Relaxed structures from a DFT study of these cases:
- the reaction Al(HCOO)2* + F* + HCOOH(g) → Al(HCOO)3* + HF(g) at a top Al atom (originally bonded to 4 F and 2 O) on amorphous AlOF
- the reaction Al(HCOO)3* → Al vacancy + Al(HCOO)3(g) at a top Al atom (originally bonded to 4 F and 2 O) on amorphous AlOF
- the reaction Al* + 3 F* → Al vacancy + AlF3(g) at a top Al atom (originally bonded to 4 F and 2 O) on amorphous AlOF
- the reaction Al* + 3 F* + 3 HCOOH(g) → Al vacancy + Al(HCOO)3(g) + 3 HF(g) at a top Al atom (originally bonded to 4 F and 2 O) on amorphous AlOF
- the vacancy left by removing a top Al atom (originally bonded to 4 F and 2 O) and 3 F on amorphous AlOF
- a top Al atom (originally bonded to 4 F and 2 O) carrying 2 HCOO (the surface has 2 F fewer) on amorphous AlOF
- a top Al atom (originally bonded to 4 F and 2 O) carrying 3 HCOO (the surface has 3 F fewer) on amorphous AlOF

They can include metastable forms and reference structures, such as a clean host or a free molecule. Learned potentials proposed many of the starting structures, and made any amorphous part.

A slab (Al36C3F33H3O42), relaxed in r2SCAN+rVV10 with the first 50 atoms held:
117
Lattice="11.8 0 0 0 11.8 0 0 0 30" pbc="T T F"
F 10.697 7.894 6
F 9.956 0.698 6.312
F 0.081 10.541 6.388
F 7.578 2.884 6.626
F 10.168 3.12 6.922
Al 11.182 9.065 7.038
F 0.736 4.896 7.112
F 4.406 11.67 7.09
F 0.494 1.266 7.216
F 5.581 4.692 7.21
Al 8.903 1.732 7.39
Al 10.992 11.716 7.613
F 3.149 5.864 7.743
O 7.801 0.434 7.751
O 10.007 10.14 7.834
Al 11.315 3.894 7.93
F 7.989 8.231 7.868
F 2.638 10.022 7.952
Al 6.657 3.512 8.078
O 0.449 8.503 8.326
O 5.63 2.116 8.474
Al 1.987 4.706 8.517
Al 3.735 11.307 8.586
O 10.121 1.186 8.706
Al 4.669 5.369 8.722
Al 6.506 0.613 8.793
F 8.25 3.054 8.789
O 0.904 3.211 8.783
F 10.396 4.955 8.819
Al 1.187 1.349 8.881
O 0.516 11.398 8.9
O 2.969 1.115 9.017
O 3.532 3.892 8.958
O 5.281 7.063 9.12
Al 8.951 9.459 9.069
Al 6.886 7.761 9.151
Al 1.305 9.852 9.228
F 1.041 6.029 9.378
O 5.343 11.234 9.398
Al 4.187 2.355 9.492
O 6.14 4.533 9.494
Al 11.675 7.544 9.806
O 9.956 8.141 9.762
O 7.263 9.385 9.835
O 7.86 6.577 10.014
F 2.766 10.49 10.148
Al 9.255 0.782 10.188
F 3.42 5.972 10.242
F 9.342 10.8 10.253
O 7.462 0.971 10.381
F 0.763 1.405 10.595
O 0.744 8.884 10.696
Al 5.982 10.324 10.848
Al 6.971 5.271 10.932
Al 4.46 7.225 10.939
Al 9.257 7.067 11.032
O 4.948 2.06 11.069
O 10.949 6.376 11.146
O 5.025 8.885 11.144
Al 6.696 2.139 11.502
F 2.384 3.42 11.465
O 10.044 1.251 11.609
F 11.772 3.459 11.663
O 7.521 3.695 11.738
O 5.592 6.07 11.776
O 4.703 11.147 12.031
F 2.654 1.099 12.088
Al 1.12 2.113 12.13
F 7.313 10.547 12.113
Al 11.583 5.128 12.166
O 3.173 7.818 12.172
O 8.967 8.318 12.229
Al 0.573 9.388 12.36
Al 3.783 9.585 12.35
O 8.243 5.965 12.455
Al 4.467 1.05 12.573
O 10.847 10.245 12.713
Al 10.588 0.231 12.854
O 1.339 5.41 12.873
O 2.071 10.232 12.868
O 6.29 1.314 13.046
Al 2.763 4.161 13.043
Al 8.965 9.904 12.996
F 10.241 4.577 13.139
O 0.443 0.809 13.203
F 0.637 7.881 13.199
F 4.028 2.906 13.343
Al 8.338 4.359 13.299
Al 2.301 6.866 13.394
O 3.671 5.557 13.53
Al 5.373 5.974 13.569
Al 8.084 7.477 13.555
O 8.998 11.612 13.634
F 1.572 2.992 13.69
F 4.654 9.293 13.926
Al 1.856 11.665 13.898
Al 7.357 0.335 14.03
O 8.605 2.667 14.045
O 6.482 4.484 14.001
F 3.515 0.483 14.141
O 6.364 7.326 14.076
O 7.952 9.169 14.266
O 9.381 7.056 14.813
Al 6.236 9.064 14.783
F 6.3 10.984 14.753
F 2.394 7.408 14.963
O 8.747 4.958 15.125
C 8.486 2.296 15.25
C 6.069 4.4 15.26
F 1.317 11.289 15.409
C 9.372 5.991 15.472
O 7.824 1.274 15.551
O 5.27 5.225 15.651
H 6.448 3.576 15.869
H 8.961 2.867 16.05
H 9.945 5.967 16.406
F 5.946 8.887 16.395
